Relaxed structures from a DFT study of Hf on In's site next to interstitial F in InGaZnO4 (P2/m)

They can include metastable forms and reference structures, such as a clean host or a free molecule. Learned potentials proposed many of the starting structures, and made any amorphous part.

A periodic cell (FGa24HfIn23O96Zn24), relaxed in HSE06:
169
Lattice="-9.4983 3.2922 -8.6329 -2.0037 -9.8765 8.6329 -7.7547 6.5843 8.6329" pbc="T T T"
O -11.452 4.942 -5.454
O -8.601 3.286 -5.352
In -10.514 -0.016 -4.379
In -7.609 1.636 -4.393
In -10.513 3.301 -4.375
O -6.66 0.028 -3.312
O -9.553 1.642 -3.272
O -12.369 3.299 -3.29
O -9.567 -1.606 -3.16
Ga -9.561 1.642 -1.421
Zn -12.463 -0.003 -1.293
Zn -6.69 0.001 -1.321
Zn -12.46 3.298 -1.293
Zn -6.7 3.28 -1.314
Zn -12.436 6.594 -1.333
Ga -9.541 -1.638 -1.212
Ga -3.808 1.639 -1.248
Ga -9.547 4.928 -1.218
Ga -15.311 8.229 -1.239
O -4.714 -0.003 -1.051
O -10.466 -3.282 -1.049
O -13.465 1.65 -0.973
O -7.694 -1.642 -0.934
O -10.434 0.061 -0.945
O -7.793 1.638 -0.857
O -10.433 3.225 -0.948
O -13.475 4.966 -0.947
O -9.531 -4.93 0.924
O -9.524 -1.666 0.906
O -3.791 -1.665 0.883
O -3.799 1.638 0.937
O -15.323 4.936 0.894
O -9.532 4.955 0.901
O -15.293 8.214 0.924
O -12.534 -3.304 1.041
O -6.771 -3.296 1.038
O -12.602 -0.033 0.986
O -6.751 -0.018 1.036
O -1.053 -0.02 1.029
O -12.599 3.329 0.994
O -6.764 3.305 1.03
O -12.534 6.59 1.038
Ga -7.688 -4.939 1.244
Ga -13.472 -1.671 1.227
Ga -1.957 -1.67 1.231
Ga -7.615 1.64 1.229
Ga -13.48 4.965 1.219
Zn -10.558 -6.585 1.292
Zn -4.793 -3.311 1.336
Ga -7.686 -1.652 1.268
Zn -10.596 -0.024 1.288
Ga -13.449 1.65 1.313
Zn -10.596 3.313 1.288
Zn -16.34 6.577 1.295
Zn -10.555 -3.291 1.364
Zn -4.783 -0.023 1.35
O -9.433 1.644 1.477
F -11.507 1.638 2.548
O -7.701 -4.952 3.191
O -13.455 -1.656 3.175
O -7.674 -1.663 3.207
O -1.973 -1.645 3.179
O -7.612 1.641 3.214
O -13.691 1.651 3.225
O -7.68 4.947 3.2
O -13.474 4.953 3.172
O -13.442 8.236 3.169
O -10.6 -3.35 3.342
O -4.835 -3.279 3.329
O -10.521 -0.254 3.315
O -4.838 -0.012 3.337
O -16.388 3.316 3.337
O -4.853 3.293 3.329
O -10.527 3.534 3.314
O -16.354 6.567 3.289
O -10.595 6.629 3.316
Hf -9.685 1.64 3.783
In -12.511 -0.007 4.24
In -12.516 3.298 4.234
In -6.753 -6.589 4.323
In -9.63 -4.972 4.337
In -3.876 -4.933 4.32
In -12.5 -3.3 4.33
In -6.739 -3.304 4.312
In -15.379 -1.64 4.315
In -3.876 1.645 4.332
In -15.387 4.942 4.343
In -12.503 6.586 4.308
In -9.599 -1.716 4.414
In -3.876 -1.645 4.374
In -6.746 -0.006 4.364
In -15.435 1.652 4.386
In -6.748 3.294 4.356
In -9.605 5.002 4.398
O -8.726 0.142 5.193
O -8.725 3.15 5.189
O -8.667 -6.623 5.325
O -2.908 -6.581 5.326
O -14.4 -3.291 5.315
O -8.627 -3.337 5.349
O -2.875 -3.297 5.343
O -14.393 -0.018 5.325
O -11.445 1.644 5.251
O -14.39 3.315 5.329
O -5.807 -8.229 5.442
O -5.809 -4.945 5.439
O -11.582 -1.661 5.441
O -11.587 4.951 5.433
O -11.571 -4.987 5.466
O -5.821 -1.656 5.457
O -17.335 1.649 5.461
O -5.788 1.648 5.453
Zn -8.714 0.037 7.187
Ga -11.524 1.643 7.22
Zn -8.721 3.25 7.175
Zn -2.942 -6.595 7.314
Zn -14.431 0.005 7.306
Zn -14.426 3.293 7.312
Zn -8.695 6.578 7.341
Ga -5.818 -4.948 7.385
Zn -8.689 -3.294 7.351
Ga -11.554 -1.64 7.376
Ga -5.813 -1.642 7.42
Ga -5.824 1.646 7.392
Ga -17.309 1.657 7.414
Ga -11.56 4.926 7.368
O -12.436 0.036 7.522
O -6.752 0.004 7.533
O -12.435 3.25 7.518
O -6.726 -6.598 7.578
O -12.464 -3.296 7.583
O -6.713 -3.302 7.6
O -9.7 -1.62 7.633
O -18.216 0.004 7.618
O -6.755 3.298 7.553
O -9.704 4.905 7.639
O -3.971 -8.237 7.712
O -9.706 -4.951 7.695
O -3.978 -4.966 7.684
O -15.468 -1.641 7.705
O -9.732 1.645 7.695
O -15.462 1.651 7.689
O -11.54 -1.631 9.521
O -5.801 -1.626 9.522
O -5.812 -4.946 9.561
O -11.552 1.645 9.606
O -8.804 -3.276 9.657
O -14.531 0.003 9.652
O -8.798 0.004 9.678
O -8.81 3.281 9.693
Ga -3.958 -8.237 9.864
Ga -9.7 -4.934 9.895
Ga -15.446 -1.642 9.851
Ga -9.703 -1.626 9.877
Ga -9.722 1.637 9.854
Zn -6.803 -6.587 9.981
Zn -12.556 -3.283 9.966
Zn -6.806 -3.278 9.959
Zn -12.553 0.016 9.955
Zn -6.831 -0.002 9.982
O -9.714 -1.639 11.822
O -9.713 1.637 11.825
O -6.875 -3.296 11.946
O -12.614 0.01 11.946
In -8.757 -3.284 12.935
In -11.635 -1.624 12.949
In -8.77 0.015 12.967
O -10.636 -3.261 13.981
O -7.82 -4.929 14.087

A periodic cell (FGa24HfIn23O96Zn24), relaxed in DD-r2SCAN (24.7% exact exchange):
169
Lattice="-9.4467 3.2725 -8.5453 -1.9887 -9.8174 8.5453 -7.7065 6.545 8.5453" pbc="T T T"
O -11.388 4.915 -5.399
O -8.553 3.27 -5.3
In -10.455 -0.013 -4.335
In -7.568 1.627 -4.349
In -10.453 3.282 -4.331
O -6.624 0.031 -3.273
O -12.298 3.281 -3.252
O -9.5 1.634 -3.236
O -9.515 -1.594 -3.124
Ga -9.509 1.634 -1.397
Zn -12.388 -0.003 -1.272
Zn -6.652 0.004 -1.298
Zn -12.385 3.281 -1.272
Zn -6.661 3.261 -1.291
Zn -12.363 6.557 -1.308
Ga -9.49 -1.625 -1.193
Ga -3.789 1.631 -1.227
Ga -9.496 4.899 -1.198
Ga -15.224 8.183 -1.219
O -10.406 -3.259 -1.033
O -4.689 -0.001 -1.035
O -13.387 1.642 -0.957
O -7.653 -1.63 -0.925
O -10.375 0.063 -0.931
O -10.375 3.207 -0.934
O -13.398 4.938 -0.936
O -7.75 1.63 -0.847
O -9.476 -4.896 0.918
O -9.469 -1.652 0.901
O -3.767 -1.653 0.876
O -3.776 1.63 0.93
O -15.233 4.907 0.887
O -9.476 4.925 0.895
O -15.203 8.167 0.92
O -12.46 -3.283 1.03
O -6.734 -3.273 1.027
O -12.53 -0.031 0.981
O -6.714 -0.017 1.025
O -1.047 -0.017 1.017
O -12.527 3.312 0.988
O -6.726 3.287 1.019
O -12.461 6.553 1.026
Ga -7.643 -4.906 1.228
Ga -13.392 -1.661 1.211
Ga -1.944 -1.657 1.212
Ga -7.571 1.632 1.215
Ga -13.4 4.938 1.204
Zn -10.498 -6.542 1.273
Zn -10.496 -3.266 1.347
Zn -4.768 -3.289 1.312
Ga -7.642 -1.639 1.254
Zn -10.538 -0.019 1.274
Zn -4.758 -0.021 1.331
Ga -13.37 1.642 1.293
Zn -10.537 3.292 1.273
Zn -16.247 6.539 1.274
O -9.379 1.636 1.453
F -11.445 1.63 2.527
O -13.377 -1.646 3.142
O -1.961 -1.634 3.143
O -13.397 4.928 3.139
O -13.361 8.189 3.136
O -7.655 -4.92 3.158
O -7.63 -1.65 3.177
O -13.617 1.643 3.19
O -7.56 1.633 3.18
O -7.636 4.918 3.17
O -10.536 -3.327 3.31
O -4.806 -3.256 3.291
O -10.458 -0.255 3.28
O -4.81 -0.01 3.302
O -16.292 3.298 3.303
O -4.824 3.276 3.294
O -10.465 3.519 3.279
O -16.258 6.529 3.252
O -10.532 6.59 3.283
Hf -9.625 1.632 3.754
In -12.437 -0.002 4.19
In -12.442 3.277 4.184
In -6.712 -6.548 4.281
In -9.572 -4.94 4.297
In -3.853 -4.902 4.274
In -12.427 -3.278 4.289
In -6.698 -3.283 4.27
In -15.288 -1.628 4.274
In -3.851 -1.634 4.33
In -6.704 -0.005 4.325
In -3.852 1.637 4.29
In -6.707 3.277 4.316
In -15.296 4.914 4.302
In -12.43 6.548 4.267
In -9.543 -1.704 4.381
In -15.345 1.644 4.351
In -9.549 4.974 4.365
O -8.673 3.132 5.147
O -8.674 0.144 5.151
O -11.38 1.636 5.206
O -8.616 -6.584 5.277
O -2.891 -6.538 5.277
O -14.316 -3.269 5.268
O -8.573 -3.318 5.303
O -2.856 -3.277 5.292
O -14.305 -0.016 5.277
O -14.302 3.298 5.281
O -5.772 -8.178 5.392
O -11.503 -4.956 5.416
O -5.773 -4.914 5.388
O -11.517 -1.647 5.391
O -5.783 -1.646 5.407
O -17.237 1.642 5.412
O -5.752 1.641 5.403
O -11.522 4.921 5.383
Zn -8.659 0.037 7.133
Zn -8.666 3.232 7.12
Zn -2.92 -6.553 7.249
Zn -14.343 0.007 7.242
Ga -11.458 1.635 7.16
Zn -14.339 3.277 7.249
Ga -5.784 -4.917 7.318
Zn -8.633 -3.276 7.288
Ga -11.488 -1.629 7.31
Ga -5.789 1.638 7.325
Ga -17.21 1.65 7.347
Ga -11.495 4.898 7.302
Zn -8.639 6.543 7.277
Ga -5.776 -1.631 7.352
O -6.685 -6.556 7.507
O -12.389 -3.276 7.51
O -6.67 -3.281 7.527
O -18.108 0.007 7.548
O -12.362 0.037 7.457
O -6.709 0.005 7.46
O -12.362 3.233 7.454
O -6.712 3.281 7.482
O -3.947 -8.185 7.635
O -9.649 -4.921 7.617
O -3.954 -4.934 7.608
O -15.377 -1.628 7.627
O -9.643 -1.611 7.557
O -15.372 1.644 7.61
O -9.675 1.637 7.622
O -9.648 4.879 7.561
O -11.468 -1.622 9.428
O -5.764 -1.614 9.426
O -5.774 -4.915 9.467
O -11.48 1.637 9.508
O -8.75 -3.257 9.559
O -14.444 0.006 9.552
O -8.742 0.004 9.573
O -8.756 3.264 9.589
Ga -15.351 -1.63 9.748
Ga -9.66 1.629 9.747
Ga -3.93 -8.185 9.761
Ga -9.641 -4.904 9.793
Ga -9.642 -1.616 9.771
Zn -12.479 0.017 9.844
Zn -6.763 -6.546 9.873
Zn -12.481 -3.264 9.862
Zn -6.764 -3.256 9.855
Zn -6.788 -0.001 9.877
O -9.652 -1.626 11.699
O -9.651 1.628 11.7
O -6.83 -3.273 11.825
O -12.537 0.011 11.82
In -8.703 -3.262 12.805
In -11.563 -1.612 12.819
In -8.715 0.017 12.837
O -10.568 -3.236 13.846
O -7.77 -4.896 13.949

A periodic cell (FGa24HfIn23O96Zn24), relaxed in r2SCAN:
169
Lattice="-9.5138 3.2959 -8.5977 -2.0024 -9.8877 8.5977 -7.7605 6.5918 8.5977" pbc="T T T"
O -11.47 4.951 -5.435
O -8.613 3.293 -5.34
In -10.529 -0.013 -4.364
In -7.622 1.638 -4.376
In -10.528 3.306 -4.358
O -6.67 0.031 -3.286
O -9.568 1.645 -3.257
O -12.386 3.304 -3.264
O -9.582 -1.604 -3.141
Ga -9.579 1.646 -1.405
Zn -12.477 -0.002 -1.277
Zn -6.7 0.005 -1.303
Zn -12.473 3.304 -1.277
Zn -6.709 3.283 -1.296
Zn -12.45 6.603 -1.313
Ga -9.557 -1.637 -1.198
Ga -3.817 1.643 -1.231
Ga -9.563 4.935 -1.203
Ga -15.333 8.241 -1.222
O -10.485 -3.282 -1.034
O -4.727 -0.001 -1.036
O -7.703 -1.642 -0.927
O -10.453 0.065 -0.93
O -7.806 1.642 -0.852
O -13.481 1.654 -0.95
O -10.453 3.229 -0.934
O -13.491 4.973 -0.938
O -9.545 -4.932 0.922
O -9.537 -1.665 0.905
O -3.798 -1.665 0.879
O -3.805 1.642 0.933
O -15.343 4.941 0.891
O -9.546 4.961 0.898
O -15.312 8.223 0.922
O -12.542 -3.306 1.031
O -6.774 -3.297 1.028
O -12.61 -0.03 0.983
O -6.757 -0.015 1.025
O -1.05 -0.017 1.019
O -12.606 3.335 0.991
O -6.769 3.308 1.02
O -12.542 6.599 1.027
Ga -7.695 -4.942 1.23
Ga -13.485 -1.672 1.215
Ga -1.956 -1.67 1.213
Ga -7.627 1.644 1.221
Ga -13.493 4.972 1.208
Zn -10.571 -6.59 1.277
Zn -4.8 -3.314 1.316
Ga -7.694 -1.651 1.256
Zn -10.609 -0.023 1.28
Zn -4.792 -0.02 1.335
Ga -13.469 1.654 1.289
Zn -10.608 3.318 1.279
Zn -16.361 6.585 1.278
Zn -10.569 -3.29 1.353
O -9.451 1.647 1.465
F -11.525 1.641 2.56
O -7.71 -4.956 3.173
O -13.47 -1.657 3.159
O -7.682 -1.661 3.194
O -1.977 -1.645 3.159
O -7.622 1.645 3.199
O -13.718 1.654 3.201
O -13.49 4.962 3.156
O -7.69 4.953 3.186
O -13.455 8.247 3.152
O -10.609 -3.349 3.325
O -4.838 -3.28 3.303
O -10.523 -0.257 3.296
O -4.846 -0.009 3.315
O -16.407 3.322 3.318
O -4.86 3.3 3.308
O -10.53 3.543 3.295
O -16.371 6.574 3.266
O -10.605 6.635 3.297
Hf -9.695 1.643 3.772
In -12.522 0.001 4.216
In -12.527 3.297 4.21
In -6.759 -6.595 4.308
In -9.639 -4.976 4.322
In -3.88 -4.936 4.304
In -12.514 -3.3 4.315
In -6.744 -3.307 4.293
In -15.396 -1.64 4.301
In -3.879 1.65 4.316
In -6.756 3.3 4.343
In -15.403 4.948 4.329
In -12.516 6.594 4.294
In -9.607 -1.716 4.409
In -3.878 -1.645 4.354
In -6.754 -0.004 4.353
In -15.455 1.656 4.377
In -9.614 5.01 4.394
O -8.739 0.153 5.185
O -11.45 1.648 5.242
O -8.738 3.146 5.181
O -8.677 -6.631 5.316
O -2.912 -6.585 5.317
O -14.417 -3.292 5.307
O -8.631 -3.343 5.343
O -2.876 -3.298 5.333
O -14.405 -0.014 5.315
O -14.402 3.32 5.319
O -5.811 -8.237 5.428
O -5.814 -4.949 5.424
O -11.596 -1.656 5.427
O -5.822 -1.658 5.444
O -17.359 1.653 5.449
O -5.792 1.653 5.439
O -11.601 4.954 5.419
O -11.584 -4.991 5.451
Zn -8.722 0.039 7.173
Ga -11.538 1.647 7.21
Zn -8.728 3.254 7.16
Zn -2.941 -6.6 7.298
Zn -8.695 -3.299 7.336
Zn -14.444 0.007 7.288
Zn -14.44 3.3 7.295
Ga -11.577 4.933 7.349
Zn -8.701 6.589 7.325
Ga -5.826 -4.952 7.367
Ga -11.569 -1.64 7.357
Ga -5.821 -1.642 7.399
Ga -5.831 1.649 7.373
Ga -17.332 1.662 7.396
O -12.454 0.038 7.507
O -6.764 0.006 7.508
O -12.454 3.256 7.504
O -6.766 3.304 7.533
O -6.738 -6.603 7.558
O -12.481 -3.299 7.561
O -6.723 -3.305 7.58
O -9.707 -1.62 7.608
O -18.241 0.006 7.6
O -9.712 4.912 7.613
O -3.972 -8.243 7.685
O -9.714 -4.956 7.668
O -3.979 -4.969 7.658
O -15.482 -1.641 7.675
O -9.738 1.65 7.672
O -15.477 1.656 7.66
O -5.817 -4.95 9.523
O -11.553 -1.633 9.483
O -5.814 -1.624 9.482
O -8.807 -3.28 9.612
O -14.539 0.006 9.604
O -8.799 0.006 9.628
O -11.564 1.649 9.555
O -8.812 3.287 9.647
Ga -3.956 -8.243 9.818
Ga -9.707 -4.94 9.848
Ga -15.457 -1.643 9.804
Ga -9.708 -1.626 9.825
Ga -9.728 1.641 9.804
Zn -6.81 -6.593 9.931
Zn -12.567 -3.287 9.92
Zn -6.813 -3.28 9.913
Zn -12.565 0.018 9.902
Zn -6.839 0 9.936
O -9.721 -1.638 11.767
O -9.723 1.64 11.769
O -6.878 -3.297 11.89
O -12.625 0.013 11.886
In -8.764 -3.286 12.882
In -11.644 -1.624 12.896
In -8.777 0.018 12.916
O -10.641 -3.258 13.939
O -7.824 -4.93 14.038
